Relaxed structures: Cmcm YGe(001) on R-3m B6P(01-12)

4 cells of YGe(001) on 3 of B6P(01-12), with [1-10] along [2-1-10]; the film is strained by +4.5% and −1.8% in the plane and +0.5% along its normal. The learned potential PET-MAD placed the film on the substrate, for up to three pairs of terminations. DFT then relaxed up to 6 Å on each side of the interface, with the rest of the substrate held and the rest of the film rigid, and the same atoms of each slab alone.

The interface (180 B, 24 Ge, 30 P and 24 Y atoms), relaxed in r2SCAN+rVV10:
258
Lattice="0 5.9723 0 -15.7023 0 0 0 0 43.2" pbc="T T F"
B -11.784 2.99 6.588
B -6.55 2.99 6.588
B -1.315 2.99 6.588
B -15.63 2.178 6.7
B -10.396 2.178 6.7
B -5.162 2.178 6.7
B -15.629 3.8 6.704
B -10.395 3.8 6.704
B -5.161 3.8 6.704
P -12.932 0.001 6.95
P -7.698 0.001 6.95
P -2.464 0.001 6.95
B -11.857 1.516 7.459
B -6.622 1.516 7.459
B -1.388 1.516 7.459
B -11.855 4.459 7.462
B -6.621 4.459 7.462
B -1.387 4.459 7.462
B -14.494 2.989 7.788
B -9.26 2.989 7.788
B -4.025 2.989 7.788
B -12.809 2.987 7.957
B -7.575 2.987 7.957
B -2.341 2.987 7.957
B -15.477 1.544 8.274
B -10.243 1.544 8.274
B -5.009 1.544 8.274
B -15.479 4.431 8.278
B -10.245 4.431 8.278
B -5.011 4.431 8.278
P -14.429 0.001 8.598
P -9.195 0.001 8.598
P -3.961 0.001 8.598
B -11.724 2.048 9.165
B -6.489 2.048 9.165
B -1.255 2.048 9.165
B -11.726 3.923 9.167
B -6.492 3.923 9.167
B -1.258 3.923 9.167
B -15.469 2.986 9.29
B -10.235 2.986 9.29
B -5.001 2.986 9.29
B -13.635 0.001 10.323
B -8.401 0.001 10.323
B -3.167 0.001 10.323
B -12.156 0.944 10.425
B -6.922 0.944 10.425
B -1.688 0.944 10.425
B -12.158 5.028 10.426
B -6.924 5.028 10.426
B -1.69 5.028 10.426
P -14.617 2.984 11.007
P -9.383 2.984 11.007
P -4.149 2.984 11.007
B -13.622 1.395 11.359
B -8.388 1.395 11.359
B -3.154 1.395 11.359
B -13.622 4.577 11.359
B -8.388 4.577 11.359
B -3.154 4.577 11.359
B -11.081 0 11.643
B -5.847 0 11.643
B -0.613 0 11.643
B -14.596 0 11.843
B -9.362 0 11.843
B -4.128 0 11.843
B -12.055 1.395 12.127
B -6.821 1.395 12.127
B -1.587 1.395 12.127
B -12.055 4.577 12.127
B -6.821 4.577 12.127
B -1.587 4.577 12.127
P -11.064 2.986 12.48
P -5.83 2.986 12.48
P -0.596 2.986 12.48
B -13.526 0.937 13.065
B -8.292 0.937 13.065
B -3.058 0.937 13.065
B -13.526 5.035 13.065
B -8.292 5.035 13.065
B -3.058 5.035 13.065
B -12.031 0 13.177
B -6.797 0 13.177
B -1.563 0 13.177
B -15.474 2.986 14.201
B -10.24 2.986 14.201
B -5.005 2.986 14.201
B -13.978 2.049 14.313
B -8.744 2.049 14.313
B -3.51 2.049 14.313
B -13.978 3.924 14.313
B -8.744 3.924 14.313
B -3.51 3.924 14.313
P -11.207 0 14.897
P -5.973 0 14.897
P -0.738 0 14.897
B -15.449 1.591 15.25
B -10.215 1.591 15.25
B -4.981 1.591 15.25
B -15.449 4.381 15.25
B -10.215 4.381 15.25
B -4.981 4.381 15.25
B -12.908 2.986 15.534
B -7.674 2.986 15.534
B -2.44 2.986 15.534
B -11.189 2.986 15.734
B -5.955 2.986 15.734
B -0.721 2.986 15.734
B -13.882 1.591 16.019
B -8.648 1.591 16.019
B -3.414 1.591 16.019
B -13.882 4.381 16.019
B -8.648 4.381 16.019
B -3.414 4.381 16.019
P -12.891 0 16.372
P -7.656 0 16.372
P -2.422 0 16.372
B -15.353 2.049 16.956
B -10.119 2.049 16.956
B -4.885 2.049 16.956
B -15.353 3.924 16.956
B -10.119 3.924 16.956
B -4.885 3.924 16.956
B -13.858 2.986 17.068
B -8.624 2.986 17.068
B -3.39 2.986 17.068
B -12.066 0 18.092
B -6.832 0 18.092
B -1.598 0 18.092
B -10.571 0.937 18.204
B -5.337 0.937 18.204
B -0.103 0.937 18.204
B -10.571 5.035 18.204
B -5.337 5.035 18.204
B -0.103 5.035 18.204
P -13.034 2.986 18.788
P -7.8 2.986 18.788
P -2.565 2.986 18.788
B -12.042 1.395 19.141
B -6.808 1.395 19.141
B -1.574 1.395 19.141
B -12.042 4.577 19.141
B -6.808 4.577 19.141
B -1.574 4.577 19.141
B -14.735 0 19.426
B -9.501 0 19.426
B -4.267 0 19.426
B -13.016 0 19.625
B -7.782 0 19.625
B -2.548 0 19.625
B -10.475 1.395 19.91
B -5.241 1.395 19.91
B -0.007 1.395 19.91
B -10.475 4.577 19.91
B -5.241 4.577 19.91
B -0.007 4.577 19.91
P -9.472 2.988 20.23
P -14.723 2.986 20.259
P -4.244 2.992 20.284
B -11.953 0.935 20.834
B -1.48 0.938 20.841
B -11.952 5.037 20.834
B -10.467 0 20.943
B -6.696 0.937 20.866
B -6.695 5.035 20.862
B -1.481 5.038 20.861
B -15.686 0 20.958
B -5.206 5.965 20.971
B -8.612 2.998 21.91
B -13.888 2.986 21.97
B -3.425 3.002 22.029
B -12.406 2.037 22.077
B -7.156 2.037 22.146
B -1.933 2.031 22.098
B -12.412 3.935 22.072
B -7.148 3.949 22.148
B -1.923 3.939 22.15
P -9.653 0.004 22.645
P -14.848 5.961 22.675
P -4.436 5.966 22.733
B -13.846 1.571 23.019
B -8.678 1.597 22.967
B -3.398 1.563 23.019
B -13.844 4.383 23.023
B -8.651 4.405 22.969
B -3.403 4.396 23.135
B -11.345 2.985 23.216
B -0.842 2.947 23.34
B -9.651 3.005 23.303
B -14.81 2.984 23.494
B -6.137 2.983 23.458
B -4.381 2.961 23.582
B -1.815 1.526 23.793
B -12.26 1.56 23.789
B -12.274 4.393 23.795
B -7.151 1.554 23.88
B -1.78 4.347 23.895
B -7.119 4.43 23.894
P -11.206 0.008 24.243
P -0.709 0.013 24.265
P -6.044 0.033 24.367
B -8.725 2.157 24.612
B -8.701 3.875 24.621
B -3.24 2.023 24.673
B -13.751 2.089 24.701
B -13.72 3.854 24.72
B -1.786 2.861 24.849
B -12.148 2.962 24.818
B -3.244 3.797 24.808
B -7.205 2.982 24.926
Ge -10.199 3.003 26.052
Ge -14.889 0.981 26.157
Y -0.147 3.913 26.314
Y -8.878 0.096 26.426
Y -4.77 1.861 26.553
Ge -3.393 4.933 26.633
Y -12.46 4.886 26.692
Ge -7.164 3.424 26.972
Y -1.601 0.358 28.508
Ge -6.824 1.558 28.648
Ge -2.783 3.269 28.565
Ge -10.694 0.161 28.675
Y -13.493 1.616 28.677
Y -9.517 3.187 28.806
Ge -14.475 4.476 28.787
Y -5.562 4.79 28.754
Ge -3.337 4.901 30.593
Y -8.466 0.243 30.692
Ge -15.207 0.379 30.653
Ge -11.278 1.827 30.665
Y -4.476 1.793 30.662
Y -0.571 3.262 30.658
Ge -7.302 3.37 30.708
Y -12.344 4.711 30.686
Ge -10.579 0.043 32.661
Y -1.639 0.133 32.67
Ge -6.653 1.536 32.661
Y -13.415 1.626 32.67
Ge -2.727 3.029 32.661
Y -9.49 3.119 32.67
Ge -14.504 4.522 32.661
Y -5.564 4.612 32.67
Y -8.418 0.272 34.724
Ge -15.18 0.356 34.681
Ge -11.255 1.849 34.681
Y -4.493 1.765 34.724
Ge -7.329 3.342 34.681
Y -0.567 3.258 34.724
Y -12.344 4.751 34.724
Ge -3.404 4.835 34.681
Y -1.62 0.081 36.646
Y -13.397 1.574 36.646
Y -9.471 3.067 36.646
Y -5.545 4.56 36.646
Ge -10.687 0.344 36.702
Ge -6.761 1.837 36.702
Ge -2.835 3.33 36.702
Ge -14.612 4.823 36.702

The strained slab of Cmcm YGe(001) alone (24 Ge and 24 Y atoms), relaxed in r2SCAN+rVV10:
48
Lattice="0 5.9723 0 -15.7023 0 0 0 0 23.04" pbc="T T F"
Ge -15.055 0.032 6.47
Ge -11.129 1.525 6.47
Ge -7.204 3.018 6.469
Ge -3.278 4.511 6.469
Y -8.419 0.289 6.553
Y -4.494 1.783 6.553
Y -0.568 3.275 6.553
Y -12.345 4.769 6.553
Ge -10.581 0.07 8.506
Y -1.632 0.128 8.46
Y -13.408 1.621 8.459
Ge -6.656 1.563 8.506
Y -9.483 3.114 8.459
Ge -2.73 3.056 8.506
Ge -14.507 4.55 8.506
Y -5.557 4.607 8.459
Y -8.408 0.26 10.519
Ge -15.191 0.402 10.515
Y -4.483 1.753 10.519
Ge -11.266 1.895 10.515
Y -0.557 3.246 10.519
Ge -7.34 3.388 10.515
Y -12.334 4.739 10.519
Ge -3.415 4.882 10.515
Ge -10.598 0.109 12.497
Y -1.658 0.199 12.506
Ge -6.672 1.602 12.497
Y -13.435 1.692 12.506
Ge -2.747 3.096 12.497
Y -9.509 3.185 12.506
Ge -14.523 4.589 12.497
Y -5.584 4.678 12.506
Ge -15.2 0.422 14.517
Ge -11.274 1.915 14.517
Ge -7.348 3.408 14.517
Ge -3.423 4.901 14.517
Y -8.438 0.338 14.56
Y -4.512 1.831 14.56
Y -0.587 3.324 14.56
Y -12.363 4.817 14.56
Y -1.639 0.147 16.481
Ge -10.706 0.41 16.537
Y -13.416 1.64 16.481
Ge -6.78 1.903 16.537
Y -9.491 3.133 16.481
Ge -2.855 3.396 16.537
Y -5.565 4.626 16.481
Ge -14.632 4.889 16.537
